Relaxed structures: Pm-3n Nb3Sn(100) on Pm-3n Nb3Te(100)

1 cell of Nb3Sn(100) on 1 of Nb3Te(100), with [010] along [010]; the film is strained by −0.7% and −0.7% in the plane and +0.7% along its normal. The learned potential PET-MAD placed the film on the substrate, for up to three pairs of terminations. DFT then relaxed up to 6 Å on each side of the interface, with the rest of the substrate held and the rest of the film rigid, and the same atoms of each slab alone.

The interface (30 Nb, 5 Sn and 5 Te atoms), relaxed in r2SCAN+rVV10:
40
Lattice="5.2535 0 0 0 5.2535 0 0 0 38.4" pbc="T T F"
Te 2.629 2.62 6.668
Nb 1.25 5.246 7.045
Nb 4.002 5.251 7.048
Nb 0.003 2.622 8.04
Nb 2.627 1.316 9.428
Nb 2.627 3.936 9.425
Te 0.001 0 9.555
Nb 0 2.625 10.738
Nb 1.313 0 12.084
Nb 3.94 0 12.084
Te 2.627 2.627 12.084
Nb 0 2.627 13.385
Te 0 0 14.712
Nb 2.627 1.315 14.691
Nb 2.626 3.938 14.692
Nb 0 2.627 16.002
Nb 1.314 0 17.301
Nb 3.938 0 17.301
Te 2.626 2.627 17.351
Nb 5.253 2.627 18.62
Nb 2.626 1.316 19.949
Nb 2.627 3.939 19.948
Sn 5.253 0.001 19.968
Nb 0 2.628 21.283
Nb 1.309 0.001 22.611
Nb 3.945 0.001 22.612
Sn 2.627 2.628 22.611
Nb 0 2.627 23.959
Sn 0.001 -0.001 25.274
Nb 2.63 1.321 25.272
Nb 2.625 3.935 25.273
Nb 0.001 2.625 26.604
Sn 2.627 2.627 27.864
Nb 3.948 0 27.976
Nb 1.311 5.252 27.975
Nb 0.001 2.625 29.314
Nb 2.632 1.392 30.495
Nb 2.634 3.858 30.498
Sn 0.005 5.251 30.755
Nb 0.004 2.623 31.77

The strained slab of Pm-3n Nb3Sn(100) alone (15 Nb and 5 Sn atoms), relaxed in r2SCAN+rVV10:
20
Lattice="5.2535 0 0 0 5.2535 0 0 0 25.6" pbc="T T F"
Sn 0.003 0.004 6.825
Nb 2.629 1.36 7.125
Nb 2.63 3.896 7.111
Nb 0.002 2.631 8.168
Nb 1.305 0.005 9.571
Nb 3.953 0.005 9.571
Sn 2.629 2.634 9.676
Nb 0.002 2.63 10.926
Sn 0.003 0.003 12.254
Nb 2.631 1.325 12.253
Nb 2.626 3.939 12.253
Nb 0.002 2.629 13.585
Sn 2.628 2.631 14.844
Nb 1.312 0.002 14.955
Nb 3.95 0.003 14.956
Nb 0.002 2.629 16.295
Nb 2.633 1.395 17.475
Nb 2.635 3.862 17.479
Sn 0.007 0.001 17.735
Nb 0.006 2.627 18.75

The interface (30 Nb, 5 Sn and 5 Te atoms), relaxed in r2SCAN+rVV10:
40
Lattice="5.2535 0 0 0 5.2535 0 0 0 38.4" pbc="T T F"
Nb 5.236 2.623 6.716
Te 5.25 5.251 7.686
Nb 2.625 1.359 7.964
Nb 2.625 3.896 7.955
Nb 5.253 2.626 9.17
Nb 1.303 0 10.457
Nb 3.949 0.001 10.457
Te 2.627 2.628 10.543
Nb 0 2.627 11.808
Te 0 0 13.122
Nb 2.627 1.313 13.122
Nb 2.627 3.94 13.122
Nb 0 2.627 14.429
Nb 1.312 0 15.729
Te 2.627 2.626 15.748
Nb 3.942 5.253 15.728
Nb 0 2.626 17.037
Nb 2.627 1.31 18.337
Nb 2.627 3.941 18.337
Te 0.001 5.252 18.392
Nb 0 2.626 19.663
Sn 2.627 2.626 21.007
Nb 1.307 5.252 20.991
Nb 3.947 5.252 20.99
Nb 0.001 2.624 22.302
Nb 2.628 1.306 23.65
Nb 2.627 3.942 23.652
Sn 0 5.251 23.65
Nb 5.253 2.624 25.002
Sn 2.626 2.624 26.31
Nb 1.307 5.249 26.311
Nb 3.947 5.251 26.311
Nb 5.253 2.626 27.648
Sn 5.251 5.253 28.87
Nb 2.626 1.312 29.009
Nb 2.624 3.937 29.011
Nb 5.253 2.626 30.383
Nb 1.237 5.25 31.422
Nb 4.018 5.249 31.424
Sn 2.625 2.626 31.717

The slab of Pm-3n Nb3Te(100) alone (15 Nb and 5 Te atoms), relaxed in r2SCAN+rVV10:
20
Lattice="5.2535 0 0 0 5.2535 0 0 0 25.6" pbc="T T F"
Nb 5.236 2.623 6.89
Te 5.25 5.251 7.86
Nb 2.625 1.359 8.137
Nb 2.625 3.896 8.128
Nb 5.253 2.626 9.343
Nb 1.303 0 10.63
Nb 3.949 0.001 10.63
Te 2.627 2.628 10.716
Nb 0 2.627 11.982
Te 0 0 13.295
Nb 2.627 1.313 13.295
Nb 2.627 3.94 13.295
Nb 0 2.627 14.659
Te 2.627 2.626 15.842
Nb 1.305 0 15.94
Nb 3.948 0 15.94
Nb 0 2.626 17.371
Nb 2.627 1.373 18.317
Nb 2.627 3.879 18.316
Te 0 5.253 18.698

The strained slab of Pm-3n Nb3Sn(100) alone (15 Nb and 5 Sn atoms), relaxed in r2SCAN+rVV10:
20
Lattice="5.2535 0 0 0 5.2535 0 0 0 25.6" pbc="T T F"
Nb 0.003 2.624 6.843
Sn 2.63 2.623 7.914
Nb 1.264 5.25 8.126
Nb 3.996 5.25 8.127
Nb 0.004 2.622 9.297
Nb 2.63 1.319 10.654
Nb 2.63 3.926 10.655
Sn 0.003 5.249 10.74
Nb 0.003 2.622 12.041
Sn 2.629 2.622 13.344
Nb 1.31 5.248 13.345
Nb 3.95 5.249 13.345
Nb 0.002 2.624 14.682
Sn 0.001 5.251 15.904
Nb 2.629 1.31 16.043
Nb 2.627 3.935 16.044
Nb 0.002 2.624 17.417
Nb 1.24 5.248 18.456
Nb 4.021 5.247 18.458
Sn 2.628 2.624 18.751

The interface (30 Nb, 5 Sn and 5 Te atoms), relaxed in r2SCAN+rVV10:
40
Lattice="5.2535 0 0 0 5.2535 0 0 0 38.4" pbc="T T F"
Te 2.629 2.62 6.727
Nb 1.25 5.246 7.104
Nb 4.002 5.251 7.107
Nb 0.003 2.622 8.099
Nb 2.627 1.316 9.487
Nb 2.627 3.936 9.484
Te 0.001 0 9.614
Nb 0 2.625 10.797
Nb 1.313 0 12.143
Nb 3.94 0 12.143
Te 2.627 2.627 12.143
Nb 0 2.609 13.446
Nb 2.627 1.298 14.727
Nb 2.627 3.916 14.784
Te 0 5.233 14.764
Nb 0 2.611 16.09
Te 2.627 2.509 17.367
Nb 1.296 5.195 17.39
Nb 3.958 5.195 17.39
Nb 0 2.667 18.735
Nb 2.629 4.106 19.713
Nb 0.003 0.111 20.475
Sn 2.63 1.49 20.978
Nb 0.003 2.862 21.309
Nb 2.63 4.169 22.34
Nb 1.337 1.569 23.733
Nb 3.924 1.569 23.732
Sn 0.004 4.237 23.771
Nb 2.631 4.14 25.026
Nb 0.003 0.219 26.395
Sn 2.631 1.537 26.394
Nb 0.005 2.858 26.395
Nb 2.633 4.164 27.732
Sn 0.007 4.163 28.954
Nb 1.319 1.538 29.093
Nb 3.944 1.536 29.094
Nb 2.633 4.164 30.467
Nb 0.004 0.149 31.506
Nb 0.002 2.93 31.508
Sn 2.633 1.536 31.801
